Relaxed structures: P-3m1 BaMg2Sb2(0001) on P-4m2 AlInAs2(100) [zincblende (110)]

5 cells of BaMg2Sb2(0001) on 4 of AlInAs2(100), with [1-100] along [010]; the film is strained by +0.1% and −1.2% in the plane and +0.4% along its normal. The learned potential PET-MAD placed the film on the substrate, for up to three pairs of terminations. DFT then relaxed up to 6 Å on each side of the interface, with the rest of the substrate held and the rest of the film rigid, and the same atoms of each slab alone.

The interface (24 Al, 48 As, 15 Ba, 24 In, 30 Mg and 30 Sb atoms), relaxed in r2SCAN+rVV10:
171
Lattice="-8.2796 0 0 -4.1398 -11.7964 0 0 0 61.44" pbc="T T F"
As -8.284 -10.325 6.901
As -4.144 -10.325 6.901
As -8.284 -4.427 6.901
As -4.144 -4.427 6.901
Al -10.353 -9.241 7.644
Al -6.213 -9.241 7.644
Al -6.213 -3.343 7.644
Al -2.074 -3.343 7.644
In -8.278 -11.762 9.133
In -4.138 -11.762 9.133
In -8.278 -5.864 9.133
In -4.138 -5.864 9.133
As -10.349 -7.475 9.312
As -6.209 -7.475 9.312
As -6.209 -1.577 9.312
As -2.07 -1.577 9.312
As -8.28 -10.22 11.298
As -4.14 -10.22 11.298
As -8.28 -4.322 11.298
As -4.14 -4.322 11.298
Al -10.35 -8.864 11.354
Al -6.21 -8.864 11.354
Al -6.21 -2.966 11.354
Al -2.07 -2.966 11.354
As -10.35 -7.499 13.397
As -6.21 -7.499 13.397
In -8.28 -5.898 13.397
In -4.14 -5.898 13.397
As -6.21 -1.601 13.397
As -2.07 -1.601 13.397
In -4.14 0 13.397
In 0 0 13.397
As -8.28 -10.195 15.467
As -4.14 -10.195 15.467
Al -10.35 -8.847 15.467
Al -6.21 -8.847 15.467
As -8.28 -4.297 15.467
As -4.14 -4.297 15.467
Al -6.21 -2.949 15.467
Al -2.07 -2.949 15.467
As -10.35 -7.499 17.536
As -6.21 -7.499 17.536
In -8.28 -5.898 17.536
In -4.14 -5.898 17.536
As -6.21 -1.601 17.536
As -2.07 -1.601 17.536
In -4.14 0 17.536
In 0 0 17.536
As -8.28 -10.195 19.606
As -4.14 -10.195 19.606
Al -10.35 -8.847 19.606
Al -6.21 -8.847 19.606
As -8.28 -4.297 19.606
As -4.14 -4.297 19.606
Al -6.21 -2.949 19.606
Al -2.07 -2.949 19.606
As -10.35 -7.499 21.676
As -6.21 -7.499 21.676
In -8.28 -5.898 21.676
In -4.14 -5.898 21.676
As -6.21 -1.601 21.676
As -2.07 -1.601 21.676
In -4.14 0 21.676
In 0 0 21.676
As -8.28 -10.195 23.746
As -4.14 -10.195 23.746
Al -10.35 -8.847 23.746
Al -6.21 -8.847 23.746
As -8.28 -4.297 23.746
As -4.14 -4.297 23.746
Al -6.21 -2.949 23.746
Al -2.07 -2.949 23.746
In -8.264 -11.79 25.841
As -10.344 -7.494 25.787
As -6.227 -7.481 25.789
In -4.145 -5.917 25.785
As -6.219 -1.558 25.774
As -2.057 -1.59 25.78
In -4.152 -11.75 25.878
In -8.286 -5.86 25.87
Al -10.353 -8.893 27.813
As -4.168 -4.268 27.843
Al -6.209 -2.876 27.839
Al -2.087 -2.925 27.838
As -8.249 -10.163 27.906
Al -6.204 -8.785 27.87
As -4.171 -10.2 28.017
As -8.262 -4.25 27.965
In -4.153 -6.213 29.523
As -10.286 -7.54 29.805
As -2.211 -1.678 29.885
As -6.161 -1.638 29.902
In -8.307 -11.701 30.021
In -8.268 -5.911 30.012
In -8.336 -0.256 29.972
As -6.242 -7.638 30.062
Mg -5.787 -9.639 32.097
Mg -1.769 -2.856 32.19
Mg -10.068 -7.921 32.324
Mg -5.897 -1.034 32.409
Mg -5.715 -5.494 32.529
Sb -8.506 -10.315 32.72
Sb -8.559 -5.341 32.865
Sb -0.324 -0.423 33.015
Sb -4.372 -3.169 33.331
Sb -4.348 -7.738 33.51
Ba -7.167 -7.805 35.345
Ba -7.166 -3.049 35.334
Ba -3.004 -0.688 35.296
Ba -11.242 -10.162 35.36
Ba -2.932 -5.4 35.404
Sb -5.74 -10.139 37.539
Sb -9.88 -7.78 37.539
Sb -5.74 -5.421 37.539
Sb -1.6 -3.062 37.539
Sb -5.74 -0.702 37.539
Mg -8.493 -10.14 38.422
Mg -4.353 -7.78 38.422
Mg -8.493 -5.421 38.422
Mg -4.353 -3.062 38.422
Mg -8.493 -0.703 38.422
Mg -5.747 -10.14 40.438
Mg -9.887 -7.781 40.438
Mg -5.747 -5.422 40.438
Mg -1.608 -3.062 40.438
Mg -5.747 -0.703 40.438
Sb -8.501 -10.14 41.323
Sb -4.362 -7.78 41.323
Sb -8.501 -5.421 41.323
Sb -4.362 -3.062 41.323
Sb -8.501 -0.703 41.323
Ba -11.26 -10.14 43.523
Ba -7.12 -7.78 43.523
Ba -2.981 -5.421 43.523
Ba -7.12 -3.062 43.523
Ba -2.981 -0.703 43.523
Sb -5.74 -10.139 45.721
Sb -9.88 -7.78 45.721
Sb -5.74 -5.421 45.721
Sb -1.6 -3.062 45.721
Sb -5.74 -0.702 45.721
Mg -8.493 -10.14 46.605
Mg -4.353 -7.78 46.605
Mg -8.493 -5.421 46.605
Mg -4.353 -3.062 46.605
Mg -8.493 -0.703 46.605
Mg -5.747 -10.14 48.621
Mg -9.887 -7.781 48.621
Mg -5.747 -5.422 48.621
Mg -1.608 -3.062 48.621
Mg -5.747 -0.703 48.621
Sb -8.501 -10.14 49.505
Sb -4.362 -7.78 49.505
Sb -8.501 -5.421 49.505
Sb -4.362 -3.062 49.505
Sb -8.501 -0.703 49.505
Ba -11.251 -10.14 51.699
Ba -7.111 -7.78 51.699
Ba -2.971 -5.421 51.699
Ba -7.111 -3.062 51.699
Ba -2.971 -0.703 51.699
Sb -5.733 -10.145 54.012
Sb -9.873 -7.785 54.012
Sb -5.733 -5.426 54.012
Sb -1.593 -3.067 54.012
Sb -5.733 -0.708 54.012
Mg -8.486 -10.142 54.558
Mg -4.346 -7.783 54.558
Mg -8.486 -5.424 54.558
Mg -4.346 -3.064 54.558
Mg -8.486 -0.705 54.558

The strained slab of P-3m1 BaMg2Sb2(0001) alone (15 Ba, 30 Mg and 30 Sb atoms), relaxed in r2SCAN+rVV10:
75
Lattice="-8.2796 0 0 -4.1398 -11.7964 0 0 0 35.84" pbc="T T F"
Mg -5.77 -10.147 6.881
Mg -9.909 -7.787 6.881
Mg -5.77 -5.429 6.88
Mg -1.63 -3.069 6.88
Mg -5.77 -0.708 6.88
Sb -8.518 -10.146 7.441
Sb -4.378 -7.787 7.439
Sb -8.518 -5.428 7.439
Sb -4.378 -3.07 7.439
Sb -8.519 -0.71 7.438
Ba -11.276 -10.147 9.748
Ba -7.138 -7.788 9.747
Ba -2.996 -5.428 9.747
Ba -7.136 -3.069 9.747
Ba -2.996 -0.71 9.748
Sb -5.745 -10.148 11.941
Sb -9.885 -7.789 11.941
Sb -5.745 -5.429 11.941
Sb -1.605 -3.07 11.941
Sb -5.745 -0.711 11.941
Mg -8.498 -10.148 12.824
Mg -4.358 -7.789 12.824
Mg -8.498 -5.43 12.824
Mg -4.358 -3.071 12.824
Mg -8.498 -0.711 12.824
Mg -5.753 -10.149 14.84
Mg -9.893 -7.789 14.84
Mg -5.753 -5.43 14.84
Mg -1.613 -3.071 14.84
Mg -5.753 -0.712 14.84
Sb -8.507 -10.148 15.725
Sb -4.367 -7.789 15.725
Sb -8.507 -5.43 15.725
Sb -4.367 -3.07 15.725
Sb -8.507 -0.711 15.725
Ba -11.265 -10.148 17.925
Ba -7.126 -7.789 17.925
Ba -2.986 -5.43 17.925
Ba -7.126 -3.071 17.925
Ba -2.986 -0.711 17.925
Sb -5.745 -10.148 20.123
Sb -9.885 -7.789 20.123
Sb -5.745 -5.429 20.123
Sb -1.605 -3.07 20.123
Sb -5.745 -0.711 20.123
Mg -8.498 -10.148 21.006
Mg -4.358 -7.789 21.006
Mg -8.498 -5.43 21.006
Mg -4.358 -3.071 21.006
Mg -8.498 -0.711 21.006
Mg -5.753 -10.149 23.023
Mg -9.893 -7.789 23.023
Mg -5.753 -5.43 23.023
Mg -1.613 -3.071 23.023
Mg -5.753 -0.712 23.023
Sb -8.507 -10.148 23.907
Sb -4.367 -7.789 23.907
Sb -8.507 -5.43 23.907
Sb -4.367 -3.07 23.907
Sb -8.507 -0.711 23.907
Ba -11.256 -10.148 26.101
Ba -7.116 -7.789 26.101
Ba -2.977 -5.43 26.101
Ba -7.116 -3.07 26.101
Ba -2.977 -0.711 26.101
Sb -5.738 -10.153 28.414
Sb -9.878 -7.794 28.414
Sb -5.738 -5.435 28.414
Sb -1.598 -3.075 28.414
Sb -5.738 -0.716 28.414
Mg -8.491 -10.151 28.96
Mg -4.351 -7.792 28.96
Mg -8.491 -5.432 28.96
Mg -4.351 -3.073 28.96
Mg -8.491 -0.714 28.96

The interface (24 Al, 48 As, 15 Ba, 24 In, 30 Mg and 30 Sb atoms), relaxed in r2SCAN+rVV10:
171
Lattice="-8.2796 0 0 -4.1398 -11.7964 0 0 0 60.48" pbc="T T F"
As -10.351 -7.72 6.504
As -6.212 -7.72 6.504
As -6.212 -1.822 6.504
As -2.072 -1.822 6.504
In -8.281 -6.338 7.159
In -4.142 -6.338 7.159
In -8.281 -0.44 7.159
In -4.142 -0.44 7.159
Al -10.348 -8.849 8.686
Al -6.208 -8.849 8.686
Al -6.208 -2.951 8.686
Al -2.068 -2.951 8.686
As -8.278 -10.197 8.75
As -4.139 -10.197 8.75
As -8.278 -4.299 8.75
As -4.139 -4.299 8.75
As -10.346 -7.53 10.808
As -6.206 -7.53 10.808
In -8.275 -5.912 10.846
In -4.136 -5.912 10.846
As -6.206 -1.631 10.808
As -2.066 -1.631 10.808
In -8.275 -0.014 10.846
In -4.136 -0.014 10.846
As -8.28 -10.195 12.892
As -4.14 -10.195 12.892
Al -10.35 -8.847 12.892
Al -6.21 -8.847 12.892
As -8.28 -4.297 12.892
As -4.14 -4.297 12.892
Al -6.21 -2.949 12.892
Al -2.07 -2.949 12.892
As -10.35 -7.499 14.961
As -6.21 -7.499 14.961
In -8.28 -5.898 14.961
In -4.14 -5.898 14.961
As -6.21 -1.601 14.961
As -2.07 -1.601 14.961
In -4.14 0 14.961
In 0 0 14.961
As -8.28 -10.195 17.031
As -4.14 -10.195 17.031
Al -10.35 -8.847 17.031
Al -6.21 -8.847 17.031
As -8.28 -4.297 17.031
As -4.14 -4.297 17.031
Al -6.21 -2.949 17.031
Al -2.07 -2.949 17.031
As -10.35 -7.499 19.101
As -6.21 -7.499 19.101
In -8.28 -5.898 19.101
In -4.14 -5.898 19.101
As -6.21 -1.601 19.101
As -2.07 -1.601 19.101
In -4.14 0 19.101
In 0 0 19.101
As -8.28 -10.195 21.171
As -4.14 -10.195 21.171
Al -10.35 -8.847 21.171
Al -6.21 -8.847 21.171
As -8.28 -4.297 21.171
As -4.14 -4.297 21.171
Al -6.21 -2.949 21.171
Al -2.07 -2.949 21.171
As -10.35 -7.499 23.241
As -6.21 -7.499 23.241
In -8.28 -5.898 23.241
In -4.14 -5.898 23.241
As -6.21 -1.601 23.241
As -2.07 -1.601 23.241
In -4.14 0 23.241
In 0 0 23.241
Al -2.065 -2.99 25.243
As -8.283 -10.172 25.305
As -4.131 -10.207 25.305
Al -6.191 -8.845 25.32
As -8.28 -4.331 25.321
As -4.151 -4.29 25.301
Al -6.225 -2.938 25.34
Al -10.363 -8.828 25.352
As -2.088 -1.573 27.242
In -8.295 -11.785 27.355
In -4.139 -11.793 27.385
As -6.159 -7.462 27.383
In -8.306 -6.002 27.353
In -4.098 -5.861 27.379
As -6.199 -1.602 27.445
As -10.392 -7.561 27.513
Al -2.09 -3.302 28.898
As -8.235 -10.253 29.429
As -8.283 -4.352 29.366
As -4.274 -10.318 29.492
Al -10.4 -9.155 29.526
Al -6.251 -8.787 29.458
Al -6.211 -3.037 29.488
As -4.106 -4.436 29.661
Mg -3.635 -6.627 31.552
Mg -12.074 -11.673 31.667
Mg -7.963 -4.969 31.802
Mg -7.871 -9.852 31.92
Mg -3.545 -2.572 31.912
Sb -6.355 -7.361 31.989
Sb -6.411 -2.362 32.177
Sb -10.594 -9.208 32.417
Sb -2.245 -0.227 32.8
Sb -2.209 -4.785 33.045
Ba -5.01 -9.503 34.714
Ba -9.102 -7.212 34.817
Ba -5.045 -4.825 34.786
Ba -9.059 -2.429 34.843
Ba -5.039 -0.107 34.758
Sb -7.744 -9.535 36.975
Sb -3.604 -7.176 36.975
Sb -7.744 -4.816 36.975
Sb -3.604 -2.457 36.975
Sb -7.744 -0.098 36.975
Mg -10.497 -9.535 37.858
Mg -6.357 -7.176 37.858
Mg -2.217 -4.817 37.858
Mg -6.357 -2.458 37.858
Mg -2.217 -0.098 37.858
Mg -7.752 -9.536 39.874
Mg -3.612 -7.177 39.874
Mg -7.752 -4.817 39.874
Mg -3.612 -2.458 39.874
Mg -7.752 -0.099 39.874
Sb -10.505 -9.535 40.758
Sb -6.366 -7.176 40.758
Sb -2.226 -4.817 40.758
Sb -6.366 -2.458 40.758
Sb -2.226 -0.098 40.758
Ba -4.985 -9.536 42.958
Ba -9.124 -7.176 42.958
Ba -4.985 -4.817 42.958
Ba -9.125 -2.458 42.958
Ba -4.985 -0.098 42.958
Sb -7.744 -9.535 45.157
Sb -3.604 -7.176 45.157
Sb -7.744 -4.816 45.157
Sb -3.604 -2.457 45.157
Sb -7.744 -0.098 45.157
Mg -10.497 -9.535 46.04
Mg -6.357 -7.176 46.04
Mg -2.217 -4.817 46.04
Mg -6.357 -2.458 46.04
Mg -2.217 -0.098 46.04
Mg -7.752 -9.536 48.056
Mg -3.612 -7.177 48.056
Mg -7.752 -4.817 48.056
Mg -3.612 -2.458 48.056
Mg -7.752 -0.099 48.056
Sb -10.505 -9.535 48.941
Sb -6.366 -7.176 48.941
Sb -2.226 -4.817 48.941
Sb -6.366 -2.458 48.941
Sb -2.226 -0.098 48.941
Ba -4.975 -9.535 51.135
Ba -9.115 -7.176 51.135
Ba -4.975 -4.817 51.135
Ba -9.115 -2.458 51.135
Ba -4.975 -0.098 51.135
Sb -7.737 -9.54 53.447
Sb -3.597 -7.181 53.447
Sb -7.737 -4.822 53.447
Sb -3.597 -2.462 53.447
Sb -7.737 -0.103 53.447
Mg -10.49 -9.538 53.993
Mg -6.35 -7.179 53.993
Mg -2.21 -4.819 53.993
Mg -6.35 -2.46 53.993
Mg -2.21 -0.101 53.993
